Relaxed structures from a DFT study of these cases:
- a Si dangling bond (backed by two Si and one O) with P in place of the Si near the interface of Al2O3 on Si(001)
- a Si dangling bond (backed by two Si and one O) near the interface of Al2O3 on Si(001)

They can include metastable forms and reference structures, such as a clean host or a free molecule. Learned potentials proposed many of the starting structures, and made any amorphous part.

A periodic cell (Al54H3O93PSi103), relaxed in r2SCAN:
254
Lattice="10.8885 0 0 0 10.8885 0 0.0498 0.3116 31.9149" pbc="T T T"
O 4.058 7.039 0.149
Si 0.224 5.461 0.333
Si 8.429 2.585 0.517
Si 5.122 5.851 0.524
Si 6.052 10.408 0.474
Si 7.775 8.732 0.61
Si 10.776 0.443 0.656
Si 3.074 8.241 0.687
P 3.141 2.52 0.754
Si 6.925 1.325 1.804
Si 9.688 4.177 1.772
Si 6.842 6.931 1.821
Si 1.388 6.979 1.767
Si 4.031 4.199 1.904
Si 9.542 9.685 1.855
Si 1.523 1.592 1.966
Si 4.36 9.654 1.975
Si 5.563 2.783 3.127
Si 8.286 5.557 3.101
Si 2.909 0.112 3.238
Si 2.689 5.601 3.235
Si 0.063 8.309 3.163
Si 8.249 0.12 3.315
Si 0.059 2.879 3.292
Si 5.576 8.23 3.346
Si 6.902 4.211 4.489
Si 9.582 6.946 4.534
Si 1.439 9.66 4.539
Si 4.188 1.527 4.587
Si 9.61 1.493 4.635
Si 1.398 4.25 4.642
Si 4.122 6.903 4.603
Si 6.906 9.631 4.669
Si 0.103 0.124 5.945
Si 8.225 2.867 5.941
Si 5.525 5.54 5.906
Si 2.786 8.298 5.939
Si 5.524 0.134 5.979
Si 2.799 2.87 5.951
Si 0.036 5.614 5.965
Si 8.268 8.272 5.986
Si 1.438 1.496 7.313
Si 6.879 1.513 7.328
Si 4.166 4.219 7.3
Si 9.572 4.236 7.314
Si 6.864 6.915 7.303
Si 1.42 6.961 7.322
Si 4.131 9.659 7.313
Si 9.628 9.662 7.312
Si 2.777 0.125 8.687
Si 8.261 0.135 8.673
Si 0.052 2.854 8.668
Si 5.504 2.873 8.681
Si 2.805 5.585 8.659
Si 8.223 5.58 8.692
Si 0.078 8.321 8.693
Si 5.507 8.29 8.67
Si 4.143 1.498 10.014
Si 1.424 4.226 10.007
Si 9.583 6.975 10.027
Si 6.886 9.661 10.019
Si 9.589 1.502 10.069
Si 6.864 4.223 10.053
Si 4.152 6.934 10.052
Si 1.412 9.672 10.077
Si 5.539 0.168 11.355
Si 2.764 2.84 11.369
Si 8.193 2.85 11.431
Si 0.062 5.607 11.353
Si 5.55 5.603 11.434
Si 2.779 8.29 11.411
Si 8.23 8.312 11.426
Si 0.045 0.134 11.464
Si 4.178 4.166 12.686
Si 9.555 4.287 12.694
Si 4.197 9.684 12.668
Si 1.419 1.516 12.794
Si 6.841 1.478 12.829
Si 1.395 6.928 12.767
Si 6.916 6.961 12.843
Si 9.532 9.68 12.84
Si 2.833 5.511 14.002
Si 10.851 2.932 14.051
Si 5.542 8.419 14.103
Si 2.868 10.995 14.061
Si 5.461 2.855 14.176
Si 8.286 5.563 14.221
Si 10.892 8.273 14.157
Si 8.155 0.139 14.275
Si 4.166 6.959 15.253
Si 1.45 4.182 15.353
Si 1.448 9.674 15.36
Si 9.503 1.649 15.515
Si 6.85 4.184 15.54
Si 4.1 1.475 15.573
Si 9.604 6.944 15.666
Si 6.764 9.688 15.725
Si 0.458 0.592 16.418
Si 2.149 2.283 16.59
Si 2.688 8.137 16.612
Si 0.525 5.806 16.74
Si 5.7 5.892 16.65
Si 7.98 8.1 17.024
Si 5.586 0.441 17.129
Si 7.969 2.715 17.069
O 1.581 7.017 17.124
O 6.864 6.901 17.267
O 6.963 1.385 17.523
H 0.121 0.296 17.837
H 4.916 5.337 17.77
O 3.611 8.711 17.789
O 2.17 2.364 18.245
O 0.43 5.039 18.171
O 8.536 8.756 18.376
O 8.335 3.339 18.485
O 5.174 0.392 18.756
Al 1.606 0.867 19.306
Al 0.987 3.648 19.282
O 1.503 10.043 19.262
Al 7.014 0.875 19.453
Al 3.751 8.256 19.455
O 8.773 0.599 19.61
O 5.45 7.606 19.593
O 0.321 2.047 19.7
O 2.429 4.671 19.654
O 5.337 4.729 19.826
Al 1.14 6.069 19.764
O 7.917 5.586 19.878
Al 8.648 9.603 19.94
O 2.25 7.483 19.982
Al 6.251 6.133 20.067
O 10.69 7.242 20.08
Al 7.697 3.757 20.186
O 6.594 2.317 20.318
O 6.912 10.129 20.298
Al 0.862 8.801 20.355
Al 4.404 0.216 20.462
O 2.861 1.063 20.547
O 0.126 4.745 20.517
Al 3.858 4.435 20.616
Al 9.823 1.56 20.662
Al 9.164 6.564 20.732
O 4.283 9.397 20.698
O 10.179 9.647 20.797
Al 6.027 8.693 20.979
O 8.113 8.077 21.085
O 9.098 3.098 21.202
O 4.116 3.03 21.655
O 6.12 6.633 21.796
O 5.272 0.731 21.915
O 3.42 5.525 22.029
O 10.591 0.909 22.081
Al 2.698 2.001 22.054
Al 5.851 2.517 22.094
O 6.95 4.061 22.061
O 1.374 9.219 22.114
O 1.483 3.293 22.223
Al 10.534 4.374 22.175
O 9.108 5.645 22.274
Al 10.614 10.009 22.53
O 6.222 9.14 22.733
Al 4.679 6.47 22.777
O 7.395 1.67 22.914
Al 8.209 8.42 22.89
Al 6.693 10.933 22.905
Al 8.349 3.126 23.005
Al 2.197 4.695 23.019
O 0.738 5.641 23.062
Al 7.243 5.564 23.131
O 10 8.292 23.181
O 8.368 10.201 23.222
O 2.063 1.012 23.341
O 3.986 7.957 23.259
Al 2.433 8.758 23.404
O 10.095 3.13 23.504
Al 0.315 1.682 23.654
O 5.349 2.768 23.979
O 5.502 5.556 23.996
Al 10.901 6.992 23.978
O 7.646 7.15 23.98
O 7.968 4.343 24.345
Al 4.979 9.206 24.253
O 10.697 10.811 24.276
O 2.989 4.062 24.43
O 5.799 10.833 24.507
O 1.47 7.862 24.595
O 3.238 9.844 24.584
Al 4.745 4.215 24.753
Al 9.074 10.492 24.844
Al 2.214 0.442 25.082
Al 5.135 1.439 25.08
O 1.015 1.982 25.409
O 10.237 6.162 25.374
O 3.493 1.557 25.595
Al 8.85 5.096 25.637
O 5.64 8.282 25.636
Al 7.345 7.701 25.667
O 8.515 9.061 25.697
Al 2.288 3.138 25.907
O 8.524 0.638 26.177
Al 1.94 8.391 26.257
O 1.488 10.192 26.429
O 4.496 4.426 26.519
O 1.787 4.919 26.485
O 7.689 6.126 26.474
O 5.884 2.056 26.577
O 3.4 7.402 26.831
O 9.856 4.29 26.889
Al 0.277 5.722 26.95
Al 7.36 1.412 27.205
Al 3.265 5.639 27.151
O 0.706 7.525 27.188
Al 5.113 8.119 27.418
Al 8.207 9.784 27.361
O 2.852 2.827 27.621
O 7.185 8.335 27.639
Al 4.703 2.888 27.677
Al 0.449 10.927 27.705
O 9.943 9.797 27.926
Al 9.7 3.04 28.069
O 7.992 2.667 28.223
Al 7.548 6.649 28.193
O 7.045 10.917 28.227
O 5.632 6.598 28.332
O 10.638 1.57 28.373
O 4.642 9.459 28.368
Al 10.596 8.195 28.491
O 9.307 7.046 28.633
O 0.464 5.424 28.783
O 4.465 1.396 28.854
Al 2.726 1.686 28.936
O 1.836 11.048 28.906
O 5.588 3.806 28.953
O 3.25 5.303 28.968
Al 5.433 10.778 29.109
O 7.93 5.239 29.27
Al 4.972 5.409 29.423
Al 7.253 3.659 29.532
Al 9.712 5.54 29.643
O 9.971 3.591 29.747
Al 1.743 4.649 29.735
O 0.611 8.651 29.842
O 1.706 2.8 29.951
Al 10.93 2.119 30.169
Al 1.501 9.99 30.308
O 5.745 10.86 30.834
O 0.504 0.461 31.034
O 5.557 5.51 31.035
O 7.569 3.165 31.148
H 8.242 8.675 31.141
O 9.988 6.204 31.237
O 1.485 5.067 31.419
O 2.694 9.586 31.452
O 9.84 1.969 31.883

A periodic cell (Al54H3O93PSi103), relaxed in r2SCAN:
254
Lattice="10.8885 0 0 0 10.8885 0 0.0498 0.3116 31.9149" pbc="T T T"
O 4.034 7.121 0.059
Si 8.368 2.579 0.513
Si 0.218 5.375 0.503
Si 5.1 5.955 0.492
Si 6.025 10.416 0.475
Si 10.679 0.443 0.635
Si 7.748 8.757 0.621
Si 3.051 8.291 0.676
P 2.027 3.711 1.112
Si 6.874 1.336 1.812
Si 9.571 4.164 1.83
Si 1.407 6.994 1.791
Si 6.794 6.982 1.838
Si 1.404 1.607 1.893
Si 4.071 4.344 1.895
Si 9.499 9.706 1.878
Si 4.327 9.689 1.979
Si 5.492 2.832 3.082
Si 8.207 5.594 3.126
Si 2.856 0.203 3.16
Si 0.041 8.332 3.155
Si 8.204 0.149 3.333
Si 10.869 2.868 3.316
Si 2.726 5.688 3.297
Si 5.541 8.286 3.37
Si 6.828 4.234 4.494
Si 9.556 6.969 4.534
Si 1.415 9.724 4.506
Si 4.148 1.561 4.568
Si 1.379 4.269 4.614
Si 9.547 1.512 4.681
Si 4.114 6.983 4.678
Si 6.881 9.66 4.695
Si 0.068 0.146 5.95
Si 2.765 2.898 5.942
Si 0.018 5.631 5.95
Si 5.496 5.577 5.937
Si 5.483 0.18 5.965
Si 8.164 2.911 5.952
Si 8.248 8.296 5.994
Si 2.743 8.379 5.951
Si 1.413 1.52 7.314
Si 6.839 1.538 7.337
Si 4.131 4.242 7.307
Si 9.548 4.262 7.312
Si 6.853 6.936 7.322
Si 1.395 6.994 7.312
Si 4.111 9.708 7.326
Si 9.61 9.68 7.325
Si 2.754 0.161 8.696
Si 8.234 0.161 8.669
Si 0.027 2.88 8.664
Si 5.473 2.899 8.687
Si 2.776 5.616 8.656
Si 8.211 5.603 8.702
Si 0.056 8.34 8.699
Si 5.484 8.322 8.666
Si 4.12 1.526 10.029
Si 1.401 4.25 10.009
Si 9.569 6.994 10.041
Si 6.867 9.681 10.023
Si 9.57 1.52 10.07
Si 6.849 4.241 10.056
Si 4.136 6.956 10.051
Si 1.397 9.69 10.081
Si 5.522 0.189 11.355
Si 2.743 2.867 11.373
Si 8.176 2.866 11.429
Si 0.045 5.625 11.36
Si 5.536 5.624 11.429
Si 2.764 8.308 11.41
Si 8.212 8.332 11.427
Si 0.029 0.153 11.462
Si 4.166 4.186 12.687
Si 9.54 4.299 12.699
Si 4.185 9.698 12.668
Si 1.405 1.532 12.797
Si 6.83 1.492 12.832
Si 1.385 6.943 12.773
Si 6.904 6.975 12.846
Si 9.523 9.692 12.843
Si 10.841 2.947 14.05
Si 2.825 5.528 14
Si 5.53 8.431 14.099
Si 2.858 11.007 14.057
Si 5.451 2.869 14.171
Si 8.272 5.576 14.223
Si 10.882 8.287 14.16
Si 8.148 0.152 14.272
Si 4.155 6.975 15.255
Si 1.443 4.196 15.353
Si 1.443 9.684 15.365
Si 9.498 1.661 15.516
Si 6.835 4.196 15.547
Si 4.098 1.482 15.57
Si 9.599 6.95 15.673
Si 6.762 9.691 15.721
Si 0.457 0.609 16.412
Si 2.15 2.294 16.578
Si 5.688 5.905 16.649
Si 2.683 8.146 16.614
Si 0.523 5.814 16.742
Si 7.974 8.103 17.021
Si 5.588 0.439 17.115
Si 7.965 2.72 17.06
O 1.574 7.029 17.14
O 6.853 6.909 17.28
O 6.965 1.385 17.521
H 0.136 0.319 17.838
H 4.894 5.363 17.769
O 3.612 8.71 17.795
O 2.174 2.366 18.238
O 0.443 5.041 18.179
O 8.529 8.755 18.38
O 8.332 3.33 18.486
O 5.188 0.38 18.752
Al 1.611 0.857 19.288
Al 1.01 3.636 19.266
O 1.504 10.033 19.266
Al 7.024 0.869 19.435
Al 3.753 8.249 19.456
O 8.784 0.59 19.607
O 5.451 7.595 19.611
O 0.334 2.041 19.7
O 2.451 4.66 19.65
O 5.369 4.708 19.83
Al 1.152 6.055 19.755
O 7.931 5.576 19.879
Al 8.657 9.6 19.937
O 2.259 7.471 19.991
Al 6.266 6.124 20.064
O 10.699 7.226 20.083
Al 7.695 3.746 20.176
O 6.602 2.298 20.323
O 6.922 10.132 20.315
Al 4.419 0.209 20.448
Al 0.87 8.786 20.351
O 2.874 1.054 20.528
O 0.16 4.723 20.525
Al 3.88 4.421 20.607
Al 9.835 1.555 20.652
Al 9.17 6.559 20.727
O 4.289 9.393 20.699
O 10.185 9.63 20.802
Al 6.031 8.695 20.975
O 8.117 8.067 21.084
O 9.104 3.091 21.2
O 4.126 3.018 21.653
O 6.139 6.6 21.804
O 5.268 0.718 21.921
Al 2.722 1.971 22.045
O 3.432 5.501 22.03
O 10.606 0.9 22.073
Al 5.86 2.498 22.088
O 6.957 4.041 22.067
O 1.388 9.204 22.115
Al 10.53 4.363 22.169
O 1.487 3.241 22.26
O 9.119 5.639 22.271
Al 10.633 10 22.524
O 6.229 9.121 22.734
Al 4.692 6.447 22.775
O 7.401 1.651 22.917
Al 8.225 8.406 22.883
Al 6.699 10.916 22.897
Al 8.354 3.107 22.999
Al 2.207 4.665 23.013
O 0.749 5.615 23.063
Al 7.253 5.55 23.122
O 10.015 8.281 23.185
O 8.374 10.184 23.226
O 2.096 0.976 23.336
O 4.003 7.936 23.264
Al 2.451 8.741 23.399
O 10.097 3.12 23.503
Al 0.347 1.691 23.624
O 5.353 2.745 23.98
O 5.513 5.545 24.007
Al 10.919 6.976 23.967
O 7.665 7.135 23.977
O 7.98 4.33 24.343
Al 5 9.182 24.255
O 10.717 10.804 24.269
O 3.004 4.047 24.431
O 5.808 10.813 24.509
O 1.489 7.838 24.59
O 3.253 9.812 24.602
Al 4.759 4.195 24.747
Al 9.096 10.474 24.836
Al 2.222 0.422 25.072
Al 5.138 1.416 25.077
O 1.032 1.974 25.393
O 10.264 6.154 25.376
O 3.5 1.535 25.62
Al 8.878 5.082 25.62
O 5.675 8.269 25.645
Al 7.376 7.679 25.661
O 8.537 9.044 25.702
Al 2.305 3.122 25.901
O 8.556 0.613 26.186
Al 1.973 8.371 26.242
O 1.497 10.168 26.415
O 4.505 4.387 26.52
O 1.814 4.903 26.485
O 7.719 6.106 26.47
O 5.892 2.028 26.576
O 3.432 7.379 26.825
O 9.883 4.281 26.884
Al 0.305 5.706 26.946
Al 3.296 5.621 27.141
Al 7.369 1.382 27.192
O 0.755 7.498 27.202
Al 5.143 8.09 27.415
Al 8.232 9.759 27.363
O 2.836 2.815 27.645
Al 4.708 2.859 27.673
O 7.232 8.306 27.666
Al 0.449 10.887 27.676
O 9.964 9.752 27.939
Al 9.715 3.002 28.025
O 8.006 2.648 28.195
Al 7.592 6.616 28.189
O 7.064 10.894 28.226
O 10.649 1.534 28.334
O 5.662 6.561 28.308
O 4.668 9.422 28.372
Al 10.631 8.155 28.498
O 9.375 6.967 28.613
O 4.467 1.354 28.827
O 0.536 5.346 28.792
Al 2.73 1.601 28.904
O 1.813 10.987 28.9
O 5.6 3.777 28.954
O 3.285 5.262 28.97
Al 5.453 10.748 29.105
O 7.961 5.214 29.283
Al 5.01 5.392 29.417
Al 7.272 3.632 29.507
Al 1.809 4.496 29.647
Al 9.769 5.468 29.628
O 9.992 3.54 29.711
O 0.611 8.584 29.88
O 1.727 2.69 29.969
Al 10.911 2.052 30.135
Al 1.443 9.966 30.321
O 5.73 10.873 30.83
O 0.401 0.42 31.009
O 5.554 5.553 31.034
O 7.532 3.16 31.131
O 10.194 6.081 31.202
H 8.223 8.681 31.159
O 1.596 4.777 31.498
O 2.648 9.666 31.476
O 9.768 1.97 31.855

A periodic cell (Al54H3O93PSi103), relaxed in HSE06:
254
Lattice="10.8885 0 0 0 10.8885 0 0.0498 0.3116 31.9149" pbc="T T T"
O 3.991 7.069 0.14
O 1.426 4.162 0.158
Si 5.051 5.885 0.544
Si 5.991 10.415 0.506
Si 8.363 2.578 0.556
P 2.583 3.071 0.621
Si 0.226 5.258 0.591
Si 10.718 0.492 0.698
Si 3.01 8.237 0.742
Si 7.717 8.754 0.675
Si 6.848 1.332 1.839
Si 1.356 6.951 1.84
Si 9.52 4.166 1.912
Si 6.754 6.962 1.864
Si 9.49 9.72 1.891
Si 1.435 1.637 2.011
Si 3.994 4.275 1.959
Si 4.287 9.677 2.006
Si 5.472 2.827 3.136
Si 2.827 0.172 3.237
Si 8.165 5.598 3.186
Si 0.007 8.321 3.185
Si 2.679 5.644 3.326
Si 8.187 0.141 3.354
Si 10.857 2.877 3.366
Si 5.514 8.275 3.39
Si 6.81 4.215 4.541
Si 4.14 1.537 4.614
Si 9.531 6.964 4.574
Si 1.395 9.685 4.55
Si 9.533 1.501 4.703
Si 1.356 4.256 4.675
Si 4.082 6.954 4.679
Si 6.863 9.647 4.714
Si 0.052 0.129 5.972
Si 5.475 0.161 6
Si 2.753 2.877 5.978
Si 8.156 2.895 5.983
Si 5.468 5.562 5.957
Si 10.884 5.627 5.99
Si 2.726 8.343 5.979
Si 8.225 8.29 6.024
Si 1.396 1.501 7.339
Si 4.114 4.23 7.335
Si 9.532 4.249 7.342
Si 6.828 6.923 7.34
Si 1.379 6.978 7.349
Si 4.095 9.684 7.345
Si 9.592 9.671 7.349
Si 6.83 1.524 7.366
Si 2.741 0.143 8.712
Si 8.223 0.152 8.694
Si 0.015 2.867 8.684
Si 5.461 2.889 8.707
Si 2.762 5.6 8.683
Si 8.191 5.594 8.719
Si 0.042 8.333 8.721
Si 5.468 8.309 8.687
Si 4.107 1.512 10.04
Si 1.389 4.234 10.027
Si 6.856 9.669 10.037
Si 9.562 1.509 10.089
Si 6.835 4.231 10.072
Si 4.124 6.944 10.069
Si 9.555 6.984 10.054
Si 1.385 9.68 10.099
Si 5.515 0.18 11.362
Si 2.732 2.852 11.384
Si 8.168 2.861 11.44
Si 0.036 5.617 11.368
Si 5.525 5.616 11.443
Si 2.754 8.297 11.423
Si 8.202 8.324 11.437
Si 0.022 0.145 11.477
Si 4.152 4.179 12.69
Si 9.534 4.293 12.705
Si 4.179 9.688 12.671
Si 1.398 1.523 12.812
Si 6.824 1.485 12.834
Si 1.375 6.934 12.781
Si 9.515 9.683 12.849
Si 6.897 6.968 12.854
Si 2.816 5.521 14.006
Si 10.836 2.945 14.055
Si 5.524 8.424 14.101
Si 2.855 10.996 14.058
Si 5.444 2.867 14.161
Si 8.272 5.575 14.223
Si 10.873 8.277 14.163
Si 8.146 0.15 14.269
Si 4.15 6.969 15.259
Si 1.435 4.193 15.359
Si 1.44 9.672 15.359
Si 9.495 1.658 15.514
Si 6.829 4.197 15.528
Si 4.101 1.476 15.554
Si 9.597 6.943 15.682
Si 6.767 9.685 15.71
Si 0.465 0.608 16.396
Si 2.155 2.286 16.558
Si 5.695 5.906 16.641
Si 2.673 8.135 16.611
Si 0.518 5.806 16.758
Si 7.955 2.729 17.036
Si 7.975 8.105 17.022
Si 5.601 0.437 17.085
O 1.566 7.021 17.144
O 6.852 6.915 17.276
O 6.973 1.383 17.5
H 0.157 0.32 17.826
H 4.918 5.356 17.767
O 3.592 8.708 17.795
O 2.182 2.357 18.22
O 0.446 5.043 18.207
O 8.52 8.758 18.388
O 8.284 3.348 18.465
O 5.205 0.379 18.721
Al 1.073 3.626 19.247
Al 1.618 0.854 19.282
O 1.495 10.034 19.286
Al 7.034 0.889 19.401
Al 3.736 8.265 19.453
O 8.791 0.607 19.602
O 2.51 4.666 19.602
O 5.434 7.607 19.616
O 0.353 2.052 19.685
O 5.421 4.699 19.829
Al 1.168 6.044 19.752
O 7.927 5.611 19.861
Al 8.653 9.633 19.928
Al 6.266 6.151 20.049
O 2.251 7.474 19.997
Al 7.642 3.773 20.14
O 10.698 7.2 20.095
O 6.59 2.295 20.31
O 6.916 10.166 20.308
Al 4.455 0.213 20.404
Al 0.862 8.779 20.354
O 2.91 1.056 20.494
Al 9.84 1.597 20.627
Al 3.914 4.423 20.583
O 0.291 4.672 20.576
Al 9.128 6.63 20.702
O 4.295 9.407 20.685
O 10.174 9.62 20.807
Al 6.032 8.72 20.964
O 8.085 8.105 21.082
O 9.077 3.128 21.154
O 4.148 3.029 21.632
O 6.127 6.604 21.795
O 5.241 0.73 21.916
O 10.623 0.923 22.039
O 3.424 5.49 22.013
Al 2.83 1.896 22.054
Al 5.867 2.495 22.061
O 6.944 4.05 22.054
Al 10.449 4.437 22.143
O 1.384 9.197 22.112
O 9.098 5.689 22.229
O 1.55 3.106 22.385
Al 10.653 10.028 22.516
O 6.227 9.135 22.73
Al 4.673 6.461 22.756
O 7.378 1.665 22.903
Al 8.217 8.439 22.886
Al 6.679 10.927 22.903
Al 8.34 3.116 22.961
Al 2.189 4.637 22.98
O 0.735 5.598 23.055
Al 7.239 5.571 23.097
O 10.006 8.297 23.181
O 8.361 10.21 23.25
O 2.184 0.874 23.318
O 3.997 7.96 23.256
O 10.086 3.162 23.429
Al 2.439 8.76 23.406
Al 0.446 1.801 23.499
Al 10.92 6.987 23.944
O 5.309 2.728 23.966
O 5.504 5.564 23.989
O 7.669 7.145 23.958
O 10.761 10.814 24.241
O 7.979 4.348 24.303
Al 4.994 9.172 24.273
O 3.004 4.143 24.445
O 5.743 10.821 24.489
O 1.481 7.833 24.573
Al 4.771 4.199 24.706
O 3.212 9.746 24.717
Al 9.148 10.474 24.833
Al 2.16 0.433 25.075
Al 5.099 1.418 25.084
O 1.065 2.049 25.282
O 10.285 6.145 25.357
Al 8.894 5.061 25.589
Al 7.417 7.678 25.648
O 5.728 8.288 25.643
O 3.466 1.561 25.668
O 8.574 9.038 25.693
Al 2.354 3.13 25.845
O 8.555 0.589 26.184
Al 2.022 8.438 26.194
O 7.754 6.101 26.446
O 1.465 10.221 26.443
O 4.531 4.343 26.48
O 5.892 2.004 26.564
O 1.875 4.877 26.613
O 9.891 4.22 26.808
O 3.491 7.432 26.75
Al 0.298 5.745 26.918
Al 3.436 5.701 27.056
Al 7.371 1.364 27.186
O 0.819 7.52 27.18
Al 8.248 9.759 27.349
Al 5.215 8.112 27.417
O 2.797 2.868 27.709
Al 4.763 2.866 27.685
O 7.272 8.288 27.664
Al 0.441 10.863 27.754
O 9.959 9.732 27.935
Al 9.692 2.982 27.996
O 7.983 2.647 28.173
Al 7.643 6.593 28.172
O 7.077 10.883 28.226
O 10.642 1.526 28.332
O 5.683 6.545 28.265
O 4.713 9.425 28.378
Al 10.659 8.145 28.474
O 9.454 6.904 28.558
O 0.524 5.238 28.679
O 4.469 1.357 28.793
Al 1.931 4.207 28.77
O 3.35 5.277 28.826
O 1.826 10.966 28.949
Al 2.743 1.561 28.964
O 5.638 3.784 28.954
Al 5.479 10.747 29.129
O 7.989 5.229 29.296
Al 5.025 5.4 29.416
Al 7.318 3.641 29.532
Al 9.842 5.414 29.631
O 9.918 3.515 29.68
O 1.675 2.739 29.846
O 0.564 8.637 29.868
Al 10.897 2.103 30.168
Al 1.414 9.973 30.39
O 5.714 10.89 30.85
O 5.51 5.564 31.041
O 0.437 0.485 31.054
O 7.548 3.171 31.159
O 10.348 5.968 31.191
H 8.187 8.681 31.21
O 2.596 9.601 31.534
O 9.794 2.012 31.902
